Relaxed structures from a DFT study of La on Zr's site in a stack of orthorhombic Hf0.5Zr0.5O2 between TiN(111) electrodes with 5.6 more O per nm²

They can include metastable forms and reference structures, such as a clean host or a free molecule. Learned potentials proposed many of the starting structures, and made any amorphous part.

A periodic cell (Hf36LaN60O162Ti80Zr35), relaxed in r2SCAN:
374
Lattice="15.1531 0 0 0 10.5307 0 -0.4786 1.3889 25.1728" pbc="T T T"
Ti 1.721 2.499 0.033
Ti 7.691 2.548 0.04
Ti 10.647 2.545 0.027
Ti 4.689 2.559 0.018
Ti 9.169 5.088 0.05
Ti 6.15 5.18 0.002
Ti 12.273 5.257 0.005
Ti 1.685 7.774 0.046
Ti 4.645 7.833 0.026
Ti 7.704 7.793 0.026
Ti 10.707 7.838 0.018
Ti 6.162 10.417 0.015
Ti 3.201 5.124 0.078
Ti 3.164 10.363 0.058
Ti 9.225 10.369 0.11
N 12.261 3.474 1.017
N 1.66 0.775 1.137
N 4.679 0.787 1.133
N 7.688 0.772 1.15
N 10.735 0.793 1.138
N 13.774 0.846 1.055
N 0.183 3.439 1.079
N 6.182 3.43 1.141
N 1.648 6.032 1.127
N 7.687 6.036 1.145
N 10.739 6.035 1.078
N 13.774 6.095 1.102
N 0.13 8.71 1.08
N 6.185 8.682 1.143
N 12.259 8.73 1.082
N 3.191 3.397 1.17
N 9.19 3.384 1.198
N 4.682 6.063 1.155
N 9.199 8.636 1.173
N 3.165 8.659 1.181
Ti 13.785 4.324 2.24
Ti 0.124 1.674 2.284
Ti 3.161 1.66 2.309
Ti 6.186 1.675 2.327
Ti 9.223 1.662 2.337
Ti 12.276 1.7 2.264
Ti 1.654 4.301 2.303
Ti 4.697 4.282 2.341
Ti 7.681 4.284 2.344
Ti 10.733 4.295 2.294
Ti 0.113 6.942 2.293
Ti 3.179 6.938 2.337
Ti 6.183 6.933 2.326
Ti 9.222 6.933 2.319
Ti 12.273 6.963 2.294
Ti 7.699 9.538 2.348
Ti 1.654 9.567 2.301
Ti 4.678 9.552 2.337
Ti 10.726 9.558 2.298
Ti 13.769 9.607 2.265
N 1.645 2.551 3.542
N 10.749 2.553 3.546
N 13.777 2.569 3.512
N 0.132 5.192 3.53
N 12.264 5.197 3.517
N 1.637 7.815 3.543
N 10.748 7.81 3.547
N 13.774 7.832 3.523
N 0.129 10.461 3.53
N 12.264 10.468 3.515
N 4.682 2.53 3.579
N 7.704 2.523 3.591
N 3.166 5.178 3.566
N 6.188 5.159 3.587
N 9.219 5.163 3.563
N 4.684 7.801 3.587
N 7.707 7.786 3.589
N 3.166 10.444 3.565
N 6.189 10.422 3.58
N 9.216 10.425 3.571
Ti 1.64 0.808 4.79
Ti 4.689 0.78 4.82
Ti 7.692 0.755 4.831
Ti 10.741 0.795 4.79
Ti 13.777 0.799 4.774
Ti 0.124 3.441 4.768
Ti 3.163 3.424 4.808
Ti 9.231 3.424 4.809
Ti 12.274 3.446 4.76
Ti 4.688 6.044 4.82
Ti 7.694 6.027 4.831
Ti 1.639 6.071 4.793
Ti 10.734 6.055 4.788
Ti 13.778 6.059 4.786
Ti 6.205 8.647 4.849
Ti 0.124 8.704 4.774
Ti 3.158 8.689 4.808
Ti 9.229 8.684 4.811
Ti 12.277 8.709 4.763
Ti 6.206 3.382 4.85
N 12.269 1.702 5.947
N 10.746 4.332 5.942
N 10.749 9.599 5.939
N 6.186 1.617 6.043
N 0.138 1.682 5.979
N 3.162 1.694 5.959
N 9.241 1.65 5.983
N 1.641 4.324 5.955
N 4.667 4.277 6.002
N 13.767 4.32 5.969
N 0.139 6.947 5.976
N 6.187 6.881 6.042
N 9.244 6.915 5.986
N 3.161 6.962 5.968
N 12.268 6.964 5.953
N 4.666 9.544 6.001
N 7.72 9.509 6.049
N 1.644 9.592 5.956
N 13.767 9.59 5.963
N 7.717 4.245 6.051
Ti 10.772 2.604 7.036
Ti 12.211 5.205 7.034
Ti 10.776 7.875 7.038
Ti 12.217 10.475 7.029
Ti 7.726 2.443 7.115
Ti 4.649 2.542 7.104
Ti 1.684 2.584 7.051
Ti 13.774 2.581 7.053
Ti 6.179 5.106 7.114
Ti 0.144 5.188 7.065
Ti 3.138 5.224 7.056
Ti 9.252 5.181 7.093
Ti 7.729 7.71 7.117
Ti 4.656 7.81 7.105
Ti 13.781 7.849 7.056
Ti 1.674 7.85 7.057
Ti 0.142 10.449 7.063
Ti 6.184 10.369 7.115
Ti 9.255 10.445 7.092
Ti 3.14 10.494 7.056
O 1.623 0.853 8.332
O 10.752 0.864 8.263
O 3.158 3.494 8.293
O 12.296 3.493 8.327
O 1.624 6.118 8.337
O 10.746 6.148 8.277
O 3.161 8.76 8.291
O 12.306 8.772 8.303
O 4.558 0.634 8.536
O 7.553 0.63 8.527
O 13.968 0.812 8.52
O 6.343 3.243 8.521
O 9.356 3.271 8.511
O -0.027 3.436 8.521
O 4.552 5.903 8.533
O 7.544 5.891 8.518
O 13.978 6.077 8.533
O 6.36 8.522 8.54
O 9.357 8.529 8.507
O -0.03 8.705 8.534
Hf 0.476 1.779 9.786
Hf 13.468 4.416 9.776
Hf 0.47 7.038 9.796
Hf 13.469 9.675 9.769
Hf 5.871 1.558 9.892
Hf 8.042 4.19 9.869
Hf 5.862 6.815 9.892
Hf 8.021 9.458 9.855
Hf 10.624 1.948 9.995
Hf 3.304 4.58 10.029
Hf 10.589 7.194 10.023
Hf 3.313 9.843 10.026
O 12.087 5.784 10.6
O 12.097 11.078 10.609
O 1.847 3.175 10.652
O 9.251 5.742 10.711
O 1.845 8.441 10.653
O 9.316 11.059 10.733
O 4.609 3.132 10.782
O 12.032 3.253 10.846
O 4.616 8.406 10.784
O 12.025 8.524 10.81
O 1.919 0.633 10.867
O 7.232 2.585 10.918
O 6.658 5.191 10.901
O 1.906 5.894 10.873
O 7.214 7.837 10.946
O 6.713 10.492 10.949
O 14.521 3.185 11.13
O 14.51 8.442 11.142
O 14.582 11.07 11.128
O 9.493 3.296 11.236
O 14.57 5.816 11.155
O 9.441 8.626 11.179
O 4.452 0.665 11.26
O 4.435 5.938 11.259
Zr 10.861 10.009 12.042
Zr 13.057 1.908 12.134
Zr 3.081 2.112 12.095
Zr 10.866 4.689 12.077
Zr 3.082 7.38 12.099
Zr 0.904 4.551 12.181
O 10.679 6.807 12.246
Zr 13.045 7.198 12.15
Zr 0.913 9.818 12.17
Zr 8.444 1.678 12.395
Zr 5.472 4.335 12.427
Zr 8.463 7.005 12.411
Zr 5.468 9.61 12.444
O 1.66 3.062 13.444
O 6.879 3.116 13.43
O 11.841 3.202 13.384
O 12.408 5.635 13.367
O 2.132 5.849 13.439
O 7.079 5.766 13.413
O 1.657 8.334 13.449
O 11.913 8.535 13.402
O 12.305 10.972 13.394
O 2.117 11.108 13.444
O 6.899 8.391 13.45
O 7.033 11.02 13.453
O 9.605 10.536 13.63
O 4.325 2.664 13.693
O 9.657 5.211 13.736
O 4.342 7.931 13.69
O 14.206 2.433 13.874
O -0.184 5.057 13.931
O 14.212 7.692 13.869
O -0.227 10.352 13.881
O 9.235 2.585 14.03
O 4.716 5.24 14.094
O 9.224 7.87 14.09
O 4.685 10.509 14.099
Hf 10.918 1.601 14.582
Hf 10.941 6.864 14.55
Hf 0.725 1.561 14.707
Hf 5.829 1.626 14.736
Hf 3.035 4.236 14.664
Hf 8.105 4.237 14.707
Hf 13.261 4.179 14.661
Hf 0.73 6.825 14.705
Hf 5.859 6.89 14.733
Hf 3.024 9.496 14.677
Hf 8.11 9.53 14.726
Hf 13.263 9.482 14.671
O 12.199 5.597 15.841
O 11.868 2.951 15.88
O 11.865 8.219 15.876
O 12.215 10.864 15.896
O 1.759 2.942 15.962
O 6.809 2.982 15.968
O 2.103 5.58 15.973
O 7.141 5.617 15.965
O 1.762 8.206 15.971
O 6.811 8.253 16.013
O 2.088 10.842 15.981
O 7.125 10.881 15.981
O 9.813 1.051 16.276
O 9.835 6.35 16.3
O -0.289 1.031 16.449
O 4.129 3.698 16.398
O 9.167 3.722 16.431
O 14.242 3.676 16.443
O -0.279 6.303 16.448
O 14.257 8.949 16.425
O 4.132 8.969 16.402
O 9.166 8.997 16.444
O 4.782 1.12 16.505
O 4.787 6.391 16.479
Zr 10.828 4.599 17.145
Zr 8.213 1.931 17.234
Zr 13.204 1.931 17.2
Zr 13.212 7.207 17.175
Zr 10.836 9.845 17.162
Zr 3.12 1.948 17.286
Zr 0.735 4.562 17.262
Zr 5.755 4.59 17.262
Zr 3.137 7.214 17.275
Zr 8.25 7.206 17.257
Zr 0.726 9.834 17.291
Zr 5.765 9.844 17.285
O 11.845 3.235 18.43
O 12.201 5.857 18.403
O 11.859 8.492 18.448
O 6.83 3.273 18.498
O 7.12 5.927 18.524
O 12.192 11.12 18.506
O 7.121 11.189 18.511
O 1.758 3.267 18.577
O 2.087 5.89 18.566
O 1.776 8.524 18.582
O 6.824 8.568 18.624
O 2.063 11.167 18.577
O 9.754 5.256 18.814
O 9.738 10.501 18.766
O 14.257 2.528 18.927
O 9.217 2.577 18.942
O 14.259 7.838 18.917
O 4.136 2.598 19.024
O -0.312 5.19 18.969
O 4.719 5.206 18.988
O 4.177 7.859 19.001
O 9.237 7.864 18.958
O -0.304 10.447 19.023
O 4.683 10.483 18.976
Hf 10.849 1.648 19.727
Hf 13.163 4.263 19.684
Hf 10.9 6.902 19.706
Hf 13.177 9.522 19.747
Hf 0.702 1.672 19.818
Hf 5.793 1.671 19.761
Hf 3.096 4.305 19.843
Hf 8.182 4.318 19.755
Hf 0.696 6.922 19.771
Hf 5.835 6.958 19.801
Hf 3.118 9.542 19.834
Hf 8.246 9.595 19.808
O 12.172 5.587 20.909
O 11.84 2.948 21.019
O 6.643 3.124 21.03
O 11.832 8.256 21.017
O 6.973 10.739 20.991
O 7.136 5.622 21.077
O 12.25 10.918 21.14
O 1.681 2.972 21.174
O 2.054 5.618 21.163
O 1.676 8.235 21.184
O 2.123 10.863 21.168
O 9.746 11.289 21.155
O 14.198 3.625 21.343
O 9.292 3.727 21.343
O 9.75 6.295 21.294
O 6.768 8.179 21.279
O -0.358 6.325 21.402
O 4.712 6.26 21.406
O 14.182 8.952 21.409
O 4.105 8.85 21.545
O 9.206 8.845 21.489
O -0.296 11.541 21.528
O 4.749 11.576 21.459
O 4.067 3.658 21.579
Zr 10.834 9.789 22.202
Zr 3.137 1.923 22.275
La 8.165 1.871 22.319
Zr 13.261 2.035 22.319
Zr 5.709 4.651 22.335
Zr 10.848 4.686 22.273
Zr 3.119 7.074 22.328
Zr 8.237 7.078 22.299
Zr 0.611 9.792 22.261
Zr 0.455 4.675 22.361
Zr 5.659 9.858 22.383
Zr 13.292 7.25 22.509
O 11.743 6.262 23.299
O 14.068 5.468 23.617
O 11.83 3.182 23.732
O 11.83 8.759 23.748
O -0.293 3.009 23.83
O 9.591 5.375 23.809
O 7.011 5.781 23.775
O -0.281 8.383 23.814
O 5.754 3.175 23.89
O 1.453 5.694 23.903
O 4.203 5.708 23.878
O 7.068 10.84 23.896
O 1.209 10.896 23.936
O 4.185 10.941 23.89
O 10.175 10.926 23.908
O 13.301 11.152 23.891
O 2.719 2.956 23.998
O 8.682 8.19 24.01
O 2.695 8.261 23.977
O 5.671 8.427 23.963
O 8.716 2.973 24.202
Ti 13.374 3.996 25.08
Ti -0.351 6.609 25.113
Ti 13.29 9.236 25.113
Ti -0.306 11.881 25.145
Ti 11.755 11.879 25.15
